Relaxed structures from a DFT study of interstitial O in amorphous In-Zn oxide (In:Zn = 2:1)

They can include metastable forms and reference structures, such as a clean host or a free molecule. Learned potentials proposed many of the starting structures, and made any amorphous part.

A periodic cell (In48O97Zn24, charge -2), relaxed in r2SCAN:
169
Lattice="13.0532 0 0 0 13.0532 0 0 0 13.0532" pbc="T T T"
O 9.877 8.938 0.23
Zn 4.496 4.558 0.265
O 0.167 7.91 0.345
O 6.673 3.75 0.434
Zn 10.238 10.882 0.433
In 1.025 12.181 0.355
O 5.188 6.343 0.538
O 4.752 11.449 0.531
O 5.293 0.995 0.668
Zn 6.578 10.654 0.691
O 9.259 12.792 0.716
In 11.095 0.782 0.759
O 12.001 11.865 0.827
Zn 3.401 7.191 0.898
O 12.563 5.043 1.025
O 2.623 5.449 1.01
In 7.356 5.584 1.052
O 12.958 1.636 1.168
O 9.396 4.723 1.237
O 2.514 0.493 1.265
O 3.302 8.974 1.473
O 3.996 3.218 1.729
O 7.888 7.521 1.653
Zn 5.879 2.538 1.763
Zn 7.972 0.156 2.06
In 13.05 6.933 2.135
In 4.43 12.808 2.145
In 12.342 3.362 2.232
Zn 8.864 3.119 2.344
Zn 9.659 8.472 2.267
O 7.11 11.464 2.271
O 10.541 2.088 2.356
O 1.148 11.526 2.404
O 10.204 10.437 2.496
O 7.407 1.897 2.739
O 11.045 7.216 2.732
In 0.996 0.786 2.778
In 12.217 10.846 2.835
In 2.664 4.396 2.923
Zn 10.209 5.546 2.885
O 0.392 8.912 3.018
O 6.418 5.501 3.054
In 2.405 9.917 3.059
O 1.064 3.013 3.409
In 6.642 7.589 3.376
O 1.286 5.946 3.484
O 3.865 11.431 3.602
O 12.252 13.026 3.739
O 11.622 4.47 3.805
In 8.557 10.922 3.816
O 9.014 4.35 3.898
O 8.346 8.826 3.858
O 8.909 12.998 3.914
Zn 10.582 0.954 4.07
O 2.35 0.871 4.247
O 5.194 0.818 4.276
O 5.178 8.594 4.493
Zn 5.202 10.505 4.693
In 7.241 0.834 4.896
O 3.488 3.981 4.923
In 7.283 4.825 4.886
O 12.148 10.406 4.958
O 6.836 11.426 5.036
In 0.025 5.28 5.052
In 0.325 8.68 5.123
O 2.267 9.443 5.083
Zn 4.811 2.556 5.26
Zn 10.2 3.714 5.335
O 7.125 6.842 5.403
Zn 12.791 12.286 5.434
In 3.545 12.808 5.427
In 1.79 2.419 5.483
O 6.702 2.939 5.634
O 10.107 1.833 5.723
In 8.699 8.226 5.815
O 9.284 10.391 6.007
O 0.479 6.956 6.127
O 11.574 4.623 6.415
O 1.449 12.184 6.358
O 1.221 4.194 6.454
In 5.406 7.843 6.467
O 10.506 7.763 6.548
O 4.379 11.272 6.497
O 3.548 1.611 6.579
O 0.145 1.728 6.646
O 8.721 4.748 6.676
In 11.203 10.108 6.843
O 7.86 0.142 6.906
In 3.067 5.042 6.919
In 7.527 11.039 6.933
In 2.286 10.261 6.998
O 11.536 12.346 7.063
O 4.958 5.926 7.187
O 7.172 8.848 7.22
O 0.269 9.432 7.338
In 9.933 0.634 7.447
In 10.39 5.888 7.6
O 4.018 8.945 7.725
In 7.587 3.445 7.788
In 12.605 3.375 7.768
In 0.436 0.142 7.985
Zn 0.641 7.388 8.056
O 6.037 2.228 8.338
O 2.271 6.275 8.44
In 3.93 1.726 8.66
O 8.958 2.105 8.675
O 3.64 3.815 8.659
In 4.642 11.151 8.664
O 10.879 9.812 8.844
O 6.759 11.189 8.848
O 2.614 11.293 8.786
O 11.995 6.796 8.876
Zn 7.59 7.984 8.939
In 7.108 0.527 8.967
O 10.986 4.241 8.972
Zn 5.252 5.021 8.969
O 9.054 6.718 9.097
O 1.872 1.119 9.301
O 5 0.08 9.405
O 11.96 1.415 9.35
In 3.521 7.784 9.395
Zn 12.98 9.822 9.374
O 9.131 12.637 9.391
O 0.681 3.886 9.469
O 0.067 11.757 9.536
O 6.964 4.524 9.63
O 1.575 8.614 9.621
Zn 9.514 10.788 9.798
O 5.844 8.153 9.861
In 10.567 8.017 9.97
In 2.515 4.741 10.234
In 10.284 2.712 10.261
O 8.574 9.142 10.313
In 12.292 5.324 10.386
O 4.262 5.993 10.382
In 2.043 12.297 10.495
Zn 8.495 5.55 10.565
In 6.651 10.007 10.727
In 11.677 12.708 10.691
In 0.478 2.244 10.833
O 4.661 10.769 10.838
O 12.223 8.864 11.017
O 7.062 1.156 11.107
O 1.086 5.974 11.308
In 6.754 3.236 11.434
O 8.917 3.834 11.419
O 10.277 11.413 11.53
O 3.366 0.408 11.62
O 11.844 3.596 11.608
O 10.775 6.395 11.584
In 1.141 8.136 11.598
O 0.397 0.308 11.725
O 4.618 3.364 11.731
In 5.531 7.144 11.713
In 8.721 12.974 11.71
O 10.474 1.147 11.755
In 5.316 12.811 11.786
O 3.357 8.063 11.867
O 1.893 3.308 11.995
O 7.558 6.468 12.021
O 7.132 11.644 11.996
O 1.804 10.783 12.082
O 6.378 9.041 12.632
In 3.688 9.985 12.632
Zn 10.473 4.674 12.691
Zn 11.436 8 12.691
Zn 8.194 8.184 12.79
In 3.361 2.003 12.966
Zn 1.073 4.866 12.972

A periodic cell (In48O97Zn24, charge -2), relaxed in HSE06:
169
Lattice="13.0532 0 0 0 13.0532 0 0 0 13.0532" pbc="T T T"
O 9.886 8.944 0.233
Zn 4.485 4.57 0.284
O 0.179 7.881 0.338
O 6.715 3.742 0.449
Zn 10.237 10.891 0.435
In 0.998 12.205 0.356
O 5.196 6.349 0.523
O 4.754 11.43 0.493
O 5.284 0.971 0.684
Zn 6.579 10.649 0.663
O 9.248 12.803 0.695
In 11.078 0.788 0.757
O 11.99 11.882 0.833
Zn 3.418 7.215 0.896
O 2.639 5.463 1.036
O 12.617 5.018 1.061
In 7.35 5.591 1.056
O 12.944 1.607 1.202
O 9.391 4.724 1.229
O 2.5 0.498 1.256
O 3.284 9.006 1.476
O 3.989 3.217 1.726
O 7.89 7.519 1.66
Zn 5.882 2.527 1.75
Zn 7.965 0.133 2.062
In 0.011 6.932 2.135
In 4.38 12.763 2.074
In 12.361 3.346 2.243
O 10.54 2.087 2.346
Zn 8.861 3.122 2.347
Zn 9.682 8.471 2.27
O 7.135 11.428 2.25
O 1.129 11.537 2.395
O 10.21 10.443 2.515
O 7.409 1.885 2.744
O 11.064 7.199 2.71
In 0.998 0.772 2.792
In 2.659 4.391 2.929
Zn 10.241 5.521 2.864
In 12.206 10.866 2.856
O 0.384 8.927 3.023
In 2.382 9.939 3.047
O 6.451 5.51 3.064
O 1.085 2.994 3.409
In 6.671 7.582 3.394
O 1.285 5.941 3.486
O 3.866 11.454 3.576
O 11.644 4.445 3.812
In 8.533 10.904 3.812
O 12.25 13.017 3.758
O 9.034 4.351 3.903
O 8.374 8.808 3.87
O 8.881 12.976 3.924
Zn 10.562 0.935 4.049
O 2.307 0.839 4.292
O 5.226 0.841 4.361
O 5.192 8.566 4.495
Zn 5.164 10.484 4.688
In 7.268 0.888 4.898
O 3.49 3.994 4.924
In 7.321 4.835 4.891
In 0.022 5.296 5.047
O 12.143 10.408 4.98
O 6.824 11.345 5.037
In 0.337 8.709 5.12
O 2.255 9.499 5.072
Zn 4.824 2.586 5.291
Zn 10.217 3.704 5.338
O 7.143 6.836 5.413
In 3.601 12.851 5.418
In 1.778 2.415 5.492
Zn 12.779 12.291 5.465
O 6.721 2.974 5.64
O 10.066 1.819 5.697
In 8.698 8.234 5.828
O 9.284 10.385 6.036
O 0.437 6.982 6.099
O 1.228 4.208 6.429
O 11.576 4.641 6.413
O 1.412 12.211 6.417
In 5.415 7.836 6.463
O 4.33 11.288 6.494
O 3.53 1.639 6.585
O 10.479 7.756 6.579
O 0.138 1.76 6.678
O 8.723 4.74 6.701
O 7.843 0.13 6.89
In 3.079 5.028 6.911
In 11.201 10.112 6.857
In 7.517 11.028 6.923
In 2.273 10.312 6.991
O 11.503 12.363 7.087
O 4.942 5.94 7.197
O 7.169 8.832 7.216
O 0.281 9.437 7.347
In 9.895 0.626 7.417
In 10.381 5.883 7.604
O 4.02 8.941 7.701
In 7.599 3.431 7.8
In 12.622 3.42 7.758
In 0.407 0.172 8.014
Zn 0.628 7.388 8.034
O 6.048 2.209 8.312
O 2.265 6.265 8.407
In 3.934 1.728 8.651
O 8.986 2.099 8.657
O 3.64 3.812 8.663
In 4.628 11.143 8.661
O 10.894 9.811 8.849
O 2.615 11.246 8.825
O 6.725 11.164 8.816
O 11.995 6.776 8.877
Zn 7.598 7.996 8.94
In 7.089 0.51 8.959
O 10.999 4.229 8.964
Zn 5.244 5.03 8.983
O 9.062 6.72 9.107
O 1.884 1.12 9.302
In 3.517 7.775 9.344
O 4.991 0.075 9.375
O 11.983 1.406 9.398
Zn 13.01 9.834 9.388
O 9.058 12.63 9.401
O 0.678 3.89 9.464
O 6.949 4.496 9.632
O 1.588 8.579 9.636
O 0.075 11.773 9.557
Zn 9.533 10.794 9.803
O 5.841 8.146 9.862
In 10.582 8.013 9.95
In 10.3 2.701 10.246
In 2.495 4.761 10.198
O 8.574 9.154 10.297
In 12.275 5.315 10.39
O 4.233 6.015 10.374
In 2.058 12.323 10.493
Zn 8.468 5.547 10.554
In 6.65 10.004 10.714
In 11.708 12.724 10.728
In 0.485 2.259 10.83
O 4.672 10.767 10.835
O 12.236 8.836 11.007
O 7.052 1.158 11.103
O 1.074 5.945 11.3
O 8.921 3.822 11.386
In 6.764 3.228 11.456
O 10.296 11.44 11.519
O 3.398 0.425 11.609
O 11.84 3.596 11.598
O 10.778 6.395 11.577
In 1.139 8.077 11.588
O 0.413 0.338 11.735
In 5.527 7.157 11.708
In 8.721 12.977 11.688
O 10.467 1.152 11.757
O 4.65 3.365 11.768
In 5.324 12.798 11.768
O 3.341 8.063 11.905
O 1.913 3.305 11.978
O 7.546 6.458 12.021
O 7.133 11.649 11.967
O 1.814 10.85 12.088
O 6.402 9.035 12.607
In 3.655 9.993 12.611
Zn 10.421 4.664 12.654
Zn 11.442 7.996 12.685
Zn 8.201 8.171 12.797
In 3.378 2.008 12.955
Zn 1.104 4.858 12.979
